Relaxed structures from a DFT study of a free-standing 0.64 nm thick (001) film of TiSi2 (Fddd); with a the shortest axis and c the longest, 3 atomic layers, with 5.1 H atoms/nm² adsorbed in an ordered layer on the top face

They can include metastable forms, forms that only their symmetry keeps from distorting, and reference structures, such as a clean host or a free molecule. Many lattices were held, and may come from another functional.

A film (1 H, 6 Si and 3 Ti atoms), relaxed in PBEsol:
10
Lattice="4.7607 0 0 -2.3597 4.1347 0 0 0 19.3" pbc="T T F"
Ti 2.39 0.018 7.424
Si -0.018 1.395 7.449
Si 2.45 2.764 7.446
Si 2.334 1.424 9.571
Si 0.061 2.782 9.565
Ti 0.025 0.03 9.651
H -0.31 0.62 11.291
Ti -1.172 2.118 11.683
Si 1.191 3.187 11.833
Si 1.481 0.584 11.851

A film (1 H, 6 Si and 3 Ti atoms), relaxed in PBEsol:
10
Lattice="4.7607 0 0 -2.3597 4.1347 0 0 0 19.3" pbc="T T F"
Si 0.033 1.388 7.479
Si 2.463 2.593 7.472
Ti 0.057 4.062 7.475
Si 2.426 1.314 9.606
Si 0.091 2.676 9.623
Ti -2.3 4.058 9.594
Ti -1.179 2.066 11.743
Si 1.133 3.548 11.715
Si 1.227 0.639 11.799
H -1.416 3.603 12.939

A film (1 H, 6 Si and 3 Ti atoms), relaxed in PBEsol:
10
Lattice="4.7607 0 0 -2.3597 4.1347 0 0 0 19.3" pbc="T T F"
Ti 2.504 0.097 7.491
Si 0.101 1.519 7.469
Si 2.522 2.748 7.529
Ti 0.141 0.079 9.613
Si 0.153 2.798 9.581
Si 2.481 1.457 9.694
Si 1.244 3.453 11.667
Ti -0.991 2.165 11.773
Si 1.476 0.802 11.944
H 2.578 1.529 13.043

A film (1 H, 6 Si and 3 Ti atoms), relaxed in PBEsol:
10
Lattice="4.7607 0 0 -2.3597 4.1347 0 0 0 19.3" pbc="T T F"
Ti 2.549 0.14 7.386
Si 0.13 1.593 7.407
Si 2.567 2.833 7.407
Ti 0.127 0.154 9.541
Si 2.507 1.513 9.532
Si 0.151 2.889 9.534
Si 1.322 3.434 11.617
Si 1.336 0.816 11.74
Ti -1.03 2.117 11.673
H 0.17 1.157 12.886

A film (1 H, 6 Si and 3 Ti atoms), relaxed in r2SCAN:
10
Lattice="4.7607 0 0 -2.3597 4.1347 0 0 0 19.3" pbc="T T F"
Ti 2.55 0.143 7.354
Si 0.121 1.53 7.381
Si 2.578 2.889 7.403
Si 2.493 1.522 9.518
Si 0.153 2.877 9.5
Ti 0.125 0.162 9.586
Si 1.283 3.399 11.592
Ti -1.03 2.116 11.668
Si 1.344 0.848 11.788
H 0.212 1.159 12.931

A film (1 H, 6 Si and 3 Ti atoms), relaxed in PBEsol:
10
Lattice="4.7607 0 0 -2.3597 4.1347 0 0 0 19.3" pbc="T T F"
Ti 2.508 0.049 7.38
Si 2.541 2.853 7.439
Si 0.116 1.398 7.458
Si 2.476 1.416 9.51
Si 0.126 2.814 9.532
Ti 0.102 0.063 9.702
Ti -1.134 2.117 11.601
Si 1.084 3.438 11.663
Si 1.374 0.857 11.921
H 0.829 0.605 13.344

A film (1 H, 6 Si and 3 Ti atoms), relaxed in r2SCAN:
10
Lattice="4.7607 0 0 -2.3597 4.1347 0 0 0 19.3" pbc="T T F"
Ti 2.507 0.045 7.354
Si 0.114 1.372 7.443
Si 2.542 2.879 7.418
Si 2.468 1.426 9.48
Si 0.134 2.803 9.518
Ti 0.101 0.061 9.715
Ti -1.151 2.114 11.582
Si 1.038 3.427 11.661
Si 1.389 0.859 11.982
H 0.879 0.626 13.398
